Relaxed crystal structures

Ni12Pt2Si7 (P-6), relaxed in r2SCAN:
{"group": "P-6", "cell": {"a": 9.887, "c": 2.794}, "sites": [["Ni", "3j", 0.1154, 0.4079, 0], ["Ni", "3j", 0.4085, 0.2422, 0], ["Ni", "3k", 0.0495, 0.7884, 0.5], ["Ni", "3k", 0.5156, 0.1003, 0.5], ["Pt", "1a", 0, 0, 0], ["Pt", "1d", "1/3", "2/3", 0.5], ["Si", "1e", "2/3", "1/3", 0], ["Si", "3j", 0.0874, 0.6235, 0], ["Si", "3k", 0.2448, 0.043, 0.5]]}

Ni12Pt2Si7 (P-6), relaxed in r2SCAN:
{"group": "P-6", "cell": {"a": 15.917, "c": 3.301}, "sites": [["Ni", "3j", 0.0724, 0.9637, 0], ["Ni", "3j", 0.3592, 0.8175, 0], ["Ni", "3j", 0.6481, 0.6762, 0], ["Ni", "3j", 0.928, 0.5335, 0], ["Ni", "3j", 0.2202, 0.3935, 0], ["Ni", "3j", 0.5038, 0.2505, 0], ["Ni", "3j", 0.7871, 0.1066, 0], ["Pt", "3k", 0.1712, 0.9134, 0.5], ["Ni", "3k", 0.4561, 0.7675, 0.5], ["Ni", "3k", 0.7463, 0.6259, 0.5], ["Pt", "3k", 0.0283, 0.485, 0.5], ["Ni", "3k", 0.3166, 0.3408, 0.5], ["Ni", "3k", 0.6043, 0.2045, 0.5], ["Ni", "3k", 0.8861, 0.0566, 0.5], ["Si", "1b", 0, 0, 0.5], ["Si", "3k", 0.2846, 0.8536, 0.5], ["Si", "3k", 0.7136, 0.1437, 0.5], ["Si", "1c", "1/3", "2/3", 0], ["Si", "1e", "2/3", "1/3", 0], ["Si", "3j", 0.1936, 0.2369, 0], ["Si", "3j", 0.4783, 0.1009, 0], ["Si", "3j", 0.813, 0.7608, 0], ["Si", "3j", 0.5258, 0.9047, 0]]}

Ni12Pt2Si7 (P-6), relaxed in PBEsol:
{"group": "P-6", "cell": {"a": 9.933, "c": 2.75}, "sites": [["Ni", "3j", 0.117, 0.4092, 0], ["Ni", "3j", 0.4095, 0.2445, 0], ["Ni", "3k", 0.0499, 0.7901, 0.5], ["Ni", "3k", 0.5138, 0.1, 0.5], ["Pt", "1a", 0, 0, 0], ["Pt", "1d", "1/3", "2/3", 0.5], ["Si", "1e", "2/3", "1/3", 0], ["Si", "3j", 0.0871, 0.6231, 0], ["Si", "3k", 0.2453, 0.0436, 0.5]]}

Ni7Pt5 (P2), relaxed in r2SCAN:
{"group": "P2", "cell": {"a": 4.533, "b": 7.908, "c": 4.588, "beta": 110.17}, "sites": [["Ni", "1a", 0, 0, 0], ["Ni", "1a", 0, 0.3265, 0], ["Ni", "1a", 0, 0.6677, 0], ["Ni", "1b", 0, 0.4968, 0.5], ["Ni", "1b", 0, 0.8305, 0.5], ["Ni", "1c", 0.5, 0.1642, 0], ["Ni", "1d", 0.5, 0.9969, 0.5], ["Pt", "1b", 0, 0.1523, 0.5], ["Pt", "1c", 0.5, 0.4954, 0], ["Pt", "1c", 0.5, 0.8461, 0], ["Pt", "1d", 0.5, 0.3241, 0.5], ["Pt", "1d", 0.5, 0.6712, 0.5]]}

Ni9Pt2Sb (P4/mmm), relaxed in r2SCAN:
{"group": "P4/mmm", "cell": {"a": 3.656, "c": 10.872}, "sites": [["Ni", "1a", 0, 0, 0], ["Ni", "2e", 0, 0.5, 0.5], ["Ni", "2g", 0, 0, 0.3341], ["Ni", "4i", 0, 0.5, 0.1704], ["Pt", "2h", 0.5, 0.5, 0.3371], ["Sb", "1c", 0.5, 0.5, 0]]}

Ca3Ni8Pt (R-3m), relaxed in r2SCAN:
{"group": "R-3m", "cell": {"a": 4.965, "c": 24.689}, "sites": [["Ca", "3a", 0, 0, 0], ["Ca", "6c", 0, 0, 0.1387], ["Ni", "6c", 0, 0, 0.3325], ["Ni", "18h", 0.1665, 0.8335, 0.2554], ["Pt", "3b", 0, 0, 0.5]]}

Ni3Pt7 (P4/mmm), relaxed in r2SCAN:
{"group": "P4/mmm", "cell": {"a": 3.851, "c": 18.949}, "sites": [["Ni", "1a", 0, 0, 0], ["Ni", "1c", 0.5, 0.5, 0], ["Pt", "4i", 0, 0.5, 0.0925], ["Ni", "2g", 0, 0, 0.1949], ["Pt", "2h", 0.5, 0.5, 0.1957], ["Pt", "4i", 0, 0.5, 0.2973], ["Ni", "2g", 0, 0, 0.3972], ["Pt", "2h", 0.5, 0.5, 0.3985], ["Pt", "2e", 0, 0.5, 0.5]]}

Ni9Pt2Sb (P-3m1), relaxed in r2SCAN:
{"group": "P-3m1", "cell": {"a": 5.157, "c": 6.319}, "sites": [["Sb", "1a", 0, 0, 0], ["Pt", "2d", "1/3", "2/3", 0.3284], ["Ni", "3e", 0.5, 0, 0], ["Ni", "6i", 0.8322, 0.1678, 0.3374]]}
